Relaxed structures from a DFT study of Nb on Rh's site at the 1/2⟨110⟩ edge dislocation in Rh (Fm-3m)

They can include metastable forms and reference structures, such as a clean host or a free molecule. Learned potentials proposed many of the starting structures, and made any amorphous part.

The defect in the dipole's cell (NbRh743), relaxed in PBEsol with the first 502 atoms held:
744
Lattice="41.6992 0 0 0.0692 26.1953 2.3156 0 0 9.2623" pbc="T T T"
Rh 16.78 1.034 0.742
Rh 36.153 1.019 0.745
Rh 14 1.176 0.719
Rh 11.214 1.309 0.691
Rh 22.491 7.32 0.716
Rh 25.157 7.276 0.715
Rh 27.825 7.275 0.715
Rh 30.493 7.317 0.715
Rh 19.832 7.403 0.717
Rh 33.156 7.396 0.716
Rh 17.188 7.516 0.725
Rh 35.806 7.503 0.72
Rh 38.43 7.634 0.739
Rh 25.084 0.738 0.801
Rh 27.861 0.737 0.801
Rh 22.314 0.795 0.788
Rh 30.628 0.792 0.788
Rh 19.55 0.901 0.766
Rh 33.389 0.894 0.767
Rh 14.578 7.658 0.751
Rh 12.017 7.824 0.811
Rh 41.007 7.792 0.788
Rh 1.848 7.905 0.868
Rh 4.384 7.889 0.949
Rh 9.481 7.899 0.9
Rh 6.939 7.875 0.963
Rh 7.033 3.547 1.344
Rh 12.718 3.399 1.441
Rh 1.308 3.503 1.411
Rh 9.903 3.521 1.391
Rh 4.162 3.551 1.354
Rh 23.942 16.073 1.432
Rh 26.51 16.068 1.42
Rh 29.078 16.066 1.433
Rh 23.738 2.932 1.529
Rh 26.478 2.904 1.532
Rh 29.216 2.93 1.529
Rh 20.998 3.008 1.517
Rh 31.953 3.004 1.519
Rh 18.252 3.119 1.499
Rh 34.696 3.109 1.502
Rh 37.447 3.234 1.481
Rh 15.493 3.253 1.474
Rh 40.213 3.371 1.452
Rh 21.224 9.548 1.485
Rh 23.859 9.484 1.477
Rh 26.498 9.463 1.474
Rh 29.138 9.481 1.477
Rh 31.776 9.541 1.483
Rh 18.597 9.649 1.496
Rh 34.407 9.638 1.492
Rh 15.987 9.783 1.515
Rh 37.022 9.764 1.509
Rh 13.395 9.936 1.548
Rh 21.361 16.123 1.467
Rh 31.661 16.115 1.47
Rh 34.248 16.243 1.51
Rh 18.775 16.253 1.508
Rh 16.181 16.405 1.539
Rh 10.809 10.058 1.59
Rh 13.569 16.535 1.557
Rh 5.607 5.671 1.94
Rh 2.731 5.662 2.002
Rh 8.459 5.662 1.965
Rh 11.401 5.601 2.108
Rh 25.235 18.293 2.093
Rh 27.79 18.286 2.097
Rh 16.992 5.339 2.244
Rh 35.967 5.327 2.25
Rh 14.24 5.472 2.208
Rh 38.702 5.452 2.223
Rh 41.498 5.583 2.156
Rh 22.575 11.704 2.241
Rh 25.194 11.664 2.229
Rh 27.812 11.662 2.229
Rh 30.432 11.698 2.241
Rh 22.695 18.273 2.163
Rh 30.329 18.262 2.172
Rh 20.159 18.365 2.249
Rh 22.426 5.138 2.272
Rh 25.132 5.09 2.277
Rh 27.836 5.09 2.277
Rh 30.541 5.136 2.273
Rh 19.714 5.225 2.262
Rh 33.25 5.219 2.264
Rh 19.958 11.789 2.258
Rh 33.052 11.78 2.257
Rh 17.351 11.916 2.278
Rh 35.662 11.901 2.276
Rh 14.754 12.065 2.305
Rh 12.157 12.201 2.336
Rh 32.866 18.359 2.256
Rh 17.592 18.531 2.305
Rh 14.976 18.669 2.328
Rh 18.145 25.012 2.33
Rh 34.92 25 2.33
Rh 15.367 25.154 2.306
Rh 12.598 25.284 2.283
Rh 23.721 24.787 2.385
Rh 26.539 24.764 2.396
Rh 29.353 24.784 2.384
Rh 20.931 24.876 2.357
Rh 32.139 24.871 2.355
Rh 15.391 1.105 3.046
Rh 37.538 1.086 3.05
Rh 12.607 1.247 3.021
Rh 9.82 1.358 2.991
Rh 23.824 7.293 3.031
Rh 26.491 7.27 3.03
Rh 29.16 7.291 3.031
Rh 21.16 7.357 3.032
Rh 31.826 7.352 3.031
Rh 34.484 7.447 3.033
Rh 18.507 7.456 3.035
Rh 15.878 7.583 3.05
Rh 37.122 7.566 3.042
Rh 21.312 13.932 3.018
Rh 23.912 13.874 2.99
Rh 26.507 13.86 2.98
Rh 29.102 13.869 2.991
Rh 31.704 13.924 3.019
Rh 34.305 14.039 3.05
Rh 26.473 0.73 3.118
Rh 20.932 0.843 3.093
Rh 23.698 0.76 3.112
Rh 29.246 0.758 3.112
Rh 32.009 0.839 3.093
Rh 18.166 0.966 3.069
Rh 34.77 0.955 3.071
Rh 13.291 7.742 3.093
Rh 39.725 7.71 3.074
Rh 0.58 7.864 3.14
Rh 18.713 14.05 3.051
Rh 16.117 14.2 3.079
Rh 13.514 14.338 3.102
Rh 16.527 20.783 3.133
Rh 13.798 20.905 3.111
Rh 3.115 7.908 3.229
Rh 10.748 7.88 3.169
Rh 19.302 20.645 3.183
Rh 33.753 20.635 3.176
Rh 5.66 7.875 3.282
Rh 8.213 7.888 3.255
Rh 22.202 20.537 3.324
Rh 30.872 20.53 3.307
Rh 25.11 20.503 3.421
Rh 27.954 20.499 3.417
Rh 2.727 3.541 3.696
Rh 5.598 3.55 3.658
Rh 8.47 3.543 3.677
Rh 11.318 3.47 3.736
Rh 25.227 16.07 3.738
Rh 27.792 16.065 3.739
Rh 25.108 2.911 3.847
Rh 27.847 2.91 3.847
Rh 22.369 2.965 3.84
Rh 30.584 2.962 3.841
Rh 19.627 3.06 3.824
Rh 33.324 3.054 3.827
Rh 16.875 3.184 3.803
Rh 36.07 3.17 3.808
Rh 14.108 3.325 3.774
Rh 38.828 3.302 3.783
Rh 41.604 3.441 3.75
Rh 22.541 9.511 3.796
Rh 25.179 9.468 3.791
Rh 27.818 9.467 3.79
Rh 30.457 9.506 3.795
Rh 19.909 9.594 3.805
Rh 33.093 9.586 3.803
Rh 17.29 9.713 3.82
Rh 35.717 9.698 3.815
Rh 38.323 9.835 3.837
Rh 14.689 9.859 3.846
Rh 22.653 16.088 3.763
Rh 30.368 16.08 3.765
Rh 20.069 16.18 3.804
Rh 32.954 16.171 3.806
Rh 17.48 16.331 3.841
Rh 12.102 10.006 3.884
Rh 9.517 10.087 3.924
Rh 14.877 16.474 3.865
Rh 20.824 22.717 3.941
Rh 32.239 22.713 3.938
Rh 18.038 22.864 3.904
Rh 15.274 23.003 3.876
Rh 23.664 22.631 3.999
Rh 26.537 22.621 4.026
Rh 29.408 22.625 3.994
Rh 9.921 5.642 4.338
Rh 4.181 5.672 4.271
Rh 7.027 5.668 4.258
Rh 1.252 5.631 4.398
Rh 23.962 18.278 4.437
Rh 26.513 18.297 4.4
Rh 29.061 18.266 4.444
Rh 15.623 5.404 4.545
Rh 12.839 5.542 4.488
Rh 40.089 5.519 4.515
Rh 26.503 11.659 4.543
Rh 21.428 18.301 4.524
Rh 31.596 18.293 4.532
Rh 23.779 5.109 4.591
Rh 26.484 5.084 4.593
Rh 29.188 5.107 4.591
Rh 21.071 5.178 4.583
Rh 31.895 5.173 4.585
Rh 18.355 5.279 4.57
Rh 34.607 5.27 4.573
Rh 37.33 5.388 4.554
Rh 21.266 11.741 4.565
Rh 23.885 11.679 4.55
Rh 29.122 11.675 4.55
Rh 31.743 11.733 4.564
Rh 18.653 11.848 4.583
Rh 34.359 11.836 4.581
Rh 16.052 11.989 4.606
Rh 13.456 12.138 4.636
Rh 18.882 18.449 4.597
Rh 16.289 18.604 4.635
Rh 16.755 25.083 4.633
Rh 13.981 25.221 4.61
Rh 22.324 24.823 4.688
Rh 25.126 24.769 4.709
Rh 27.951 24.767 4.708
Rh 30.748 24.82 4.686
Rh 19.538 24.941 4.658
Rh 33.53 24.933 4.658
Rh 11.214 1.309 5.322
Rh 22.491 7.32 5.347
Rh 25.157 7.276 5.346
Rh 27.825 7.275 5.346
Rh 30.493 7.317 5.347
Rh 19.832 7.403 5.348
Rh 33.156 7.396 5.347
Rh 22.613 13.896 5.318
Rh 25.21 13.864 5.298
Rh 27.803 13.86 5.298
Rh 30.403 13.889 5.319
Rh 20.012 13.984 5.35
Rh 25.084 0.738 5.432
Rh 27.861 0.737 5.432
Rh 22.314 0.795 5.419
Rh 30.628 0.792 5.419
Rh 19.55 0.901 5.397
Rh 33.389 0.894 5.398
Rh 16.78 1.034 5.373
Rh 36.153 1.019 5.376
Rh 14 1.176 5.35
Rh 17.188 7.516 5.356
Rh 35.806 7.503 5.351
Rh 38.43 7.634 5.37
Rh 14.578 7.658 5.382
Rh 12.017 7.824 5.443
Rh 41.007 7.792 5.419
Rh 33.005 13.975 5.351
Rh 17.415 14.124 5.381
Rh 14.817 14.272 5.407
Rh 15.16 20.847 5.436
Rh 1.848 7.905 5.5
Rh 9.481 7.899 5.531
Rh 32.336 20.574 5.542
Rh 17.906 20.715 5.468
Rh 4.384 7.889 5.58
Rh 6.939 7.875 5.594
Rh 20.728 20.582 5.555
Rh 23.672 20.511 5.707
Rh 26.531 20.5 5.743
Rh 29.397 20.505 5.696
Rh 1.308 3.503 6.042
Rh 7.033 3.547 5.975
Rh 9.903 3.521 6.022
Rh 4.162 3.551 5.985
Rh 20.998 3.008 6.148
Rh 18.252 3.119 6.13
Rh 34.696 3.109 6.133
Rh 37.447 3.234 6.112
Rh 15.493 3.252 6.105
Rh 12.718 3.399 6.072
Rh 40.213 3.371 6.083
Rh 21.224 9.548 6.116
Rh 23.859 9.484 6.108
Rh 26.498 9.463 6.105
Rh 29.138 9.481 6.108
Rh 31.776 9.541 6.114
Rh 18.597 9.649 6.127
Rh 34.407 9.638 6.123
Rh 15.987 9.783 6.147
Rh 37.022 9.764 6.14
Rh 21.361 16.123 6.098
Rh 23.942 16.073 6.063
Rh 26.51 16.068 6.051
Rh 29.078 16.066 6.064
Rh 31.661 16.115 6.101
Rh 34.248 16.243 6.141
Rh 18.775 16.253 6.139
Rh 23.738 2.932 6.16
Rh 26.478 2.904 6.163
Rh 29.216 2.93 6.161
Rh 31.953 3.004 6.15
Rh 13.395 9.936 6.179
Rh 10.809 10.058 6.221
Rh 16.181 16.405 6.17
Rh 13.569 16.535 6.188
Rh 19.427 22.79 6.237
Rh 33.633 22.782 6.235
Rh 16.654 22.935 6.205
Rh 13.897 23.066 6.181
Rh 25.101 22.624 6.336
Rh 27.972 22.62 6.333
Rh 22.235 22.659 6.284
Rh 30.832 22.655 6.279
Rh 2.731 5.662 6.633
Rh 5.607 5.671 6.571
Rh 8.459 5.662 6.597
Rh 11.401 5.601 6.739
Rh 25.235 18.293 6.724
Rh 27.79 18.286 6.728
Rh 14.24 5.472 6.839
Rh 41.498 5.583 6.787
Rh 22.695 18.273 6.794
Rh 30.329 18.262 6.803
Rh 22.426 5.138 6.903
Rh 25.132 5.09 6.908
Rh 27.836 5.09 6.908
Rh 30.541 5.136 6.904
Rh 19.714 5.225 6.893
Rh 33.25 5.219 6.895
Rh 16.992 5.339 6.875
Rh 35.967 5.327 6.881
Rh 38.702 5.452 6.854
Rh 22.575 11.704 6.872
Rh 25.194 11.664 6.86
Rh 27.812 11.662 6.861
Rh 30.432 11.698 6.872
Rh 19.958 11.789 6.889
Rh 33.052 11.78 6.888
Rh 17.351 11.916 6.909
Rh 35.662 11.901 6.907
Rh 14.754 12.065 6.936
Rh 20.159 18.365 6.88
Rh 32.866 18.359 6.887
Rh 17.592 18.531 6.936
Rh 15.367 25.154 6.937
Rh 12.598 25.284 6.914
Rh 12.157 12.201 6.967
Rh 14.976 18.669 6.959
Rh 23.721 24.787 7.016
Rh 26.539 24.764 7.027
Rh 29.353 24.784 7.015
Rh 20.931 24.876 6.988
Rh 32.139 24.871 6.986
Rh 18.145 25.012 6.961
Rh 34.92 25 6.961
Rh 9.82 1.358 7.622
Rh 21.312 13.932 7.649
Rh 23.912 13.874 7.621
Rh 26.507 13.86 7.611
Rh 29.102 13.869 7.622
Rh 31.704 13.924 7.65
Rh 26.473 0.73 7.749
Rh 20.932 0.843 7.724
Rh 23.698 0.76 7.743
Rh 29.246 0.758 7.742
Rh 32.009 0.839 7.724
Rh 18.166 0.966 7.7
Rh 34.77 0.955 7.702
Rh 15.391 1.105 7.677
Rh 37.538 1.086 7.681
Rh 12.607 1.247 7.652
Rh 23.824 7.293 7.662
Rh 26.491 7.27 7.661
Rh 29.16 7.291 7.662
Rh 21.16 7.357 7.663
Rh 31.826 7.352 7.662
Rh 34.484 7.447 7.663
Rh 18.507 7.456 7.666
Rh 15.878 7.583 7.681
Rh 37.122 7.566 7.673
Rh 13.291 7.742 7.723
Rh 39.725 7.71 7.705
Rh 34.305 14.039 7.682
Rh 18.713 14.05 7.682
Rh 16.117 14.2 7.711
Rh 13.514 14.338 7.733
Rh 13.798 20.905 7.742
Rh 0.58 7.864 7.771
Rh 10.748 7.88 7.8
Rh 19.302 20.645 7.814
Rh 33.753 20.635 7.808
Rh 16.527 20.783 7.764
Rh 3.115 7.909 7.86
Rh 5.66 7.875 7.913
Rh 8.213 7.888 7.885
Rh 30.872 20.53 7.938
Rh 22.202 20.537 7.955
Rh 27.955 20.499 8.048
Rh 25.11 20.503 8.052
Rh 2.727 3.541 8.327
Rh 5.598 3.55 8.288
Rh 8.47 3.543 8.308
Rh 16.874 3.183 8.434
Rh 36.07 3.17 8.439
Rh 14.108 3.325 8.405
Rh 38.828 3.302 8.414
Rh 41.604 3.441 8.381
Rh 11.318 3.469 8.366
Rh 22.541 9.511 8.427
Rh 25.179 9.468 8.421
Rh 27.818 9.467 8.421
Rh 30.457 9.506 8.426
Rh 19.909 9.594 8.436
Rh 33.093 9.586 8.434
Rh 35.717 9.698 8.446
Rh 22.653 16.088 8.394
Rh 25.227 16.07 8.369
Rh 27.792 16.065 8.37
Rh 30.368 16.08 8.396
Rh 20.069 16.18 8.434
Rh 32.954 16.171 8.437
Rh 25.108 2.911 8.478
Rh 27.847 2.91 8.478
Rh 22.369 2.965 8.471
Rh 30.584 2.962 8.472
Rh 19.627 3.06 8.455
Rh 33.324 3.054 8.457
Rh 17.29 9.713 8.451
Rh 38.323 9.835 8.468
Rh 14.689 9.859 8.477
Rh 12.102 10.006 8.515
Rh 17.48 16.331 8.471
Rh 14.877 16.474 8.496
Rh 18.038 22.864 8.535
Rh 15.274 23.003 8.507
Rh 9.517 10.087 8.555
Rh 23.664 22.631 8.631
Rh 29.408 22.625 8.625
Rh 20.824 22.717 8.572
Rh 32.239 22.713 8.569
Rh 26.537 22.621 8.657
Rh 4.181 5.672 8.902
Rh 7.027 5.668 8.889
Rh 1.251 5.631 9.029
Rh 9.921 5.642 8.969
Rh 26.513 18.297 9.031
Rh 12.839 5.542 9.119
Rh 40.089 5.519 9.145
Rh 23.962 18.278 9.068
Rh 29.061 18.266 9.075
Rh 23.779 5.109 9.221
Rh 26.484 5.084 9.224
Rh 29.188 5.107 9.222
Rh 21.071 5.178 9.214
Rh 31.895 5.173 9.216
Rh 18.355 5.279 9.201
Rh 34.607 5.27 9.204
Rh 15.623 5.404 9.176
Rh 37.33 5.388 9.185
Rh 21.266 11.741 9.196
Rh 23.885 11.679 9.181
Rh 26.503 11.659 9.174
Rh 29.122 11.675 9.181
Rh 31.743 11.733 9.195
Rh 18.653 11.848 9.214
Rh 34.359 11.836 9.212
Rh 16.052 11.989 9.237
Rh 21.428 18.301 9.155
Rh 31.596 18.293 9.163
Rh 18.882 18.449 9.228
Rh 13.981 25.221 9.241
Rh 13.456 12.138 9.266
Rh 16.289 18.604 9.266
Rh 22.324 24.823 9.319
Rh 25.126 24.769 9.34
Rh 27.95 24.767 9.339
Rh 30.748 24.82 9.317
Rh 19.538 24.941 9.289
Rh 33.53 24.933 9.288
Rh 16.755 25.083 9.264
Rh 22.613 13.896 9.949
Rh 25.21 13.864 9.928
Rh 27.803 13.861 9.929
Rh 30.403 13.889 9.95
Rh 20.012 13.984 9.981
Rh 33.005 13.975 9.982
Rh 17.415 14.124 10.012
Rh 14.817 14.272 10.038
Rh 17.906 20.715 10.099
Rh 15.16 20.847 10.066
Rh 20.728 20.582 10.186
Rh 32.336 20.574 10.173
Rh 23.673 20.511 10.338
Rh 29.397 20.505 10.327
Rh 26.531 20.5 10.374
Rh 16.654 22.935 10.836
Rh 13.897 23.066 10.812
Rh 22.235 22.659 10.915
Rh 30.833 22.655 10.91
Rh 19.427 22.79 10.867
Rh 33.633 22.782 10.866
Rh 25.101 22.624 10.966
Rh 27.972 22.619 10.964
Rh 38.925 1.154 0.724
Rh 0.005 1.287 0.699
Rh 2.791 1.381 0.67
Rh 5.602 1.409 0.655
Rh 8.422 1.39 0.664
Rh 39.621 9.911 1.538
Rh 36.843 16.389 1.539
Rh 0.508 10.041 1.577
Rh 3.093 10.103 1.613
Rh 5.663 10.1 1.632
Rh 8.229 10.101 1.623
Rh 39.457 16.519 1.559
Rh 0.385 16.616 1.57
Rh 10.942 16.632 1.567
Rh 3.026 16.686 1.575
Rh 5.668 16.705 1.579
Rh 8.305 16.692 1.575
Rh 4.288 25.435 2.25
Rh 7.063 25.437 2.249
Rh 38.261 12.042 2.299
Rh 40.86 12.178 2.328
Rh 35.435 18.519 2.308
Rh 38.051 18.652 2.328
Rh 1.665 18.845 2.336
Rh 12.333 18.779 2.333
Rh 40.7 18.762 2.337
Rh 4.337 18.893 2.335
Rh 7.007 18.896 2.338
Rh 9.675 18.858 2.333
Rh 37.692 25.136 2.309
Rh 40.458 25.263 2.287
Rh 1.518 25.373 2.265
Rh 9.835 25.386 2.261
Rh 1.766 12.268 2.361
Rh 4.365 12.303 2.385
Rh 6.961 12.305 2.387
Rh 9.557 12.28 2.368
Rh 40.313 1.223 3.028
Rh 1.398 1.341 3
Rh 4.191 1.403 2.977
Rh 7.016 1.406 2.972
Rh 36.902 14.182 3.077
Rh 39.503 14.317 3.098
Rh 0.411 14.402 3.111
Rh 10.901 14.439 3.119
Rh 3.044 14.489 3.134
Rh 5.674 14.487 3.135
Rh 8.285 14.495 3.133
Rh 36.518 20.768 3.131
Rh 39.245 20.886 3.114
Rh 0.262 20.987 3.1
Rh 11.086 21.004 3.098
Rh 2.967 21.063 3.088
Rh 5.67 21.086 3.09
Rh 8.377 21.066 3.094
Rh 35.543 16.317 3.842
Rh 1.567 23.203 3.842
Rh 9.784 23.216 3.842
Rh 4.304 23.261 3.834
Rh 7.042 23.263 3.835
Rh 40.914 9.981 3.872
Rh 1.802 10.083 3.913
Rh 4.379 10.104 3.943
Rh 6.946 10.099 3.947
Rh 38.146 16.454 3.865
Rh 12.258 16.588 3.878
Rh 40.769 16.57 3.878
Rh 1.704 16.653 3.887
Rh 4.348 16.698 3.891
Rh 6.987 16.703 3.892
Rh 9.626 16.665 3.886
Rh 35.017 22.853 3.903
Rh 37.777 22.986 3.878
Rh 12.525 23.125 3.856
Rh 40.527 23.104 3.858
Rh 36.963 11.97 4.603
Rh 39.561 12.114 4.629
Rh 34.147 18.441 4.602
Rh 36.739 18.589 4.638
Rh 13.654 18.728 4.647
Rh 39.353 18.71 4.649
Rh 36.307 25.069 4.634
Rh 39.075 25.201 4.613
Rh 0.138 25.324 4.59
Rh 11.217 25.341 4.586
Rh 2.901 25.406 4.57
Rh 5.675 25.445 4.562
Rh 8.451 25.419 4.568
Rh 0.463 12.231 4.662
Rh 10.857 12.248 4.668
Rh 3.066 12.3 4.691
Rh 5.663 12.306 4.705
Rh 8.257 12.299 4.696
Rh 0.329 18.809 4.652
Rh 11.004 18.823 4.65
Nb 3 18.88 4.652
Rh 5.673 18.902 4.652
Rh 8.362 18.883 4.652
Rh 0.005 1.287 5.331
Rh 2.791 1.379 5.304
Rh 5.602 1.409 5.287
Rh 8.42 1.388 5.295
Rh 38.927 1.152 5.354
Rh 35.604 14.11 5.38
Rh 38.203 14.253 5.404
Rh 12.209 14.394 5.426
Rh 40.814 14.379 5.423
Rh 1.733 14.463 5.441
Rh 9.591 14.473 5.443
Rh 37.881 20.831 5.436
Rh 40.601 20.941 5.419
Rh 1.612 21.033 5.411
Rh 9.733 21.043 5.411
Rh 12.442 20.959 5.419
Rh 4.322 21.085 5.407
Rh 7.026 21.085 5.405
Rh 4.354 14.505 5.453
Rh 6.971 14.509 5.453
Rh 35.143 20.703 5.464
Rh 39.62 9.909 6.169
Rh 0.508 10.042 6.208
Rh 3.093 10.102 6.246
Rh 36.843 16.389 6.171
Rh 39.457 16.52 6.186
Rh 0.389 16.621 6.198
Rh 10.942 16.632 6.198
Rh 3.026 16.682 6.207
Rh 5.664 16.709 6.208
Rh 8.305 16.693 6.203
Rh 36.398 22.921 6.205
Rh 39.149 23.048 6.183
Rh 0.177 23.178 6.172
Rh 2.936 23.239 6.151
Rh 8.418 23.247 6.153
Rh 11.154 23.175 6.163
Rh 5.693 23.292 6.156
Rh 5.663 10.101 6.263
Rh 8.23 10.098 6.254
Rh 38.263 12.042 6.93
Rh 35.435 18.519 6.94
Rh 37.69 25.136 6.94
Rh 40.455 25.265 6.919
Rh 1.52 25.373 6.895
Rh 4.285 25.435 6.88
Rh 7.066 25.439 6.881
Rh 9.837 25.387 6.892
Rh 40.861 12.181 6.96
Rh 1.764 12.27 6.992
Rh 4.367 12.305 7.016
Rh 6.959 12.308 7.018
Rh 9.556 12.28 6.999
Rh 38.051 18.653 6.964
Rh 1.664 18.847 6.968
Rh 12.333 18.78 6.966
Rh 40.7 18.765 6.965
Rh 4.336 18.894 6.968
Rh 7.007 18.899 6.966
Rh 9.675 18.858 6.969
Rh 1.397 1.342 7.631
Rh 4.192 1.403 7.607
Rh 7.015 1.404 7.604
Rh 40.314 1.222 7.66
Rh 36.903 14.183 7.708
Rh 39.506 14.318 7.729
Rh 0.424 14.428 7.747
Rh 39.246 20.887 7.741
Rh 0.257 20.99 7.728
Rh 11.086 21.004 7.729
Rh 2.968 21.057 7.722
Rh 5.675 21.09 7.718
Rh 8.376 21.068 7.721
Rh 10.9 14.44 7.75
Rh 3.044 14.469 7.779
Rh 5.662 14.513 7.77
Rh 8.282 14.496 7.764
Rh 36.518 20.768 7.763
Rh 40.914 9.982 8.503
Rh 1.802 10.082 8.544
Rh 35.544 16.317 8.473
Rh 38.147 16.456 8.496
Rh 12.257 16.589 8.509
Rh 40.769 16.573 8.508
Rh 1.706 16.658 8.521
Rh 4.346 16.702 8.527
Rh 6.986 16.705 8.521
Rh 9.625 16.667 8.517
Rh 35.018 22.852 8.534
Rh 37.777 22.986 8.509
Rh 12.524 23.124 8.487
Rh 40.522 23.106 8.492
Rh 1.565 23.2 8.467
Rh 9.784 23.216 8.473
Rh 4.307 23.258 8.459
Rh 7.047 23.265 8.469
Rh 4.38 10.104 8.574
Rh 6.946 10.1 8.577
Rh 36.963 11.97 9.233
Rh 34.143 18.441 9.233
Rh 39.074 25.201 9.246
Rh 0.139 25.321 9.222
Rh 11.217 25.341 9.218
Rh 2.901 25.408 9.202
Rh 5.675 25.442 9.195
Rh 8.452 25.419 9.201
Rh 39.561 12.114 9.259
Rh 0.463 12.234 9.291
Rh 10.857 12.248 9.299
Rh 3.066 12.295 9.322
Rh 5.663 12.31 9.335
Rh 8.257 12.299 9.326
Rh 36.738 18.589 9.269
Rh 13.658 18.728 9.279
Rh 39.369 18.711 9.281
Rh 0.306 18.808 9.283
Rh 11.005 18.823 9.282
Rh 3 18.875 9.283
Rh 5.697 18.901 9.283
Rh 8.345 18.883 9.283
Rh 36.307 25.069 9.266
Rh 35.604 14.11 10.011
Rh 38.203 14.252 10.035
Rh 1.614 21.026 10.037
Rh 9.732 21.041 10.041
Rh 4.32 21.077 10.032
Rh 7.025 21.084 10.039
Rh 12.209 14.394 10.057
Rh 40.811 14.377 10.053
Rh 1.732 14.464 10.077
Rh 4.355 14.506 10.09
Rh 6.974 14.508 10.083
Rh 9.592 14.473 10.073
Rh 35.144 20.702 10.095
Rh 37.883 20.83 10.066
Rh 40.602 20.941 10.053
Rh 12.441 20.958 10.05
Rh 36.4 22.92 10.836
Rh 39.152 23.048 10.815
Rh 0.2 23.156 10.796
Rh 8.415 23.246 10.785
Rh 11.153 23.174 10.794
Rh 2.936 23.257 10.766
Rh 5.672 23.267 10.781
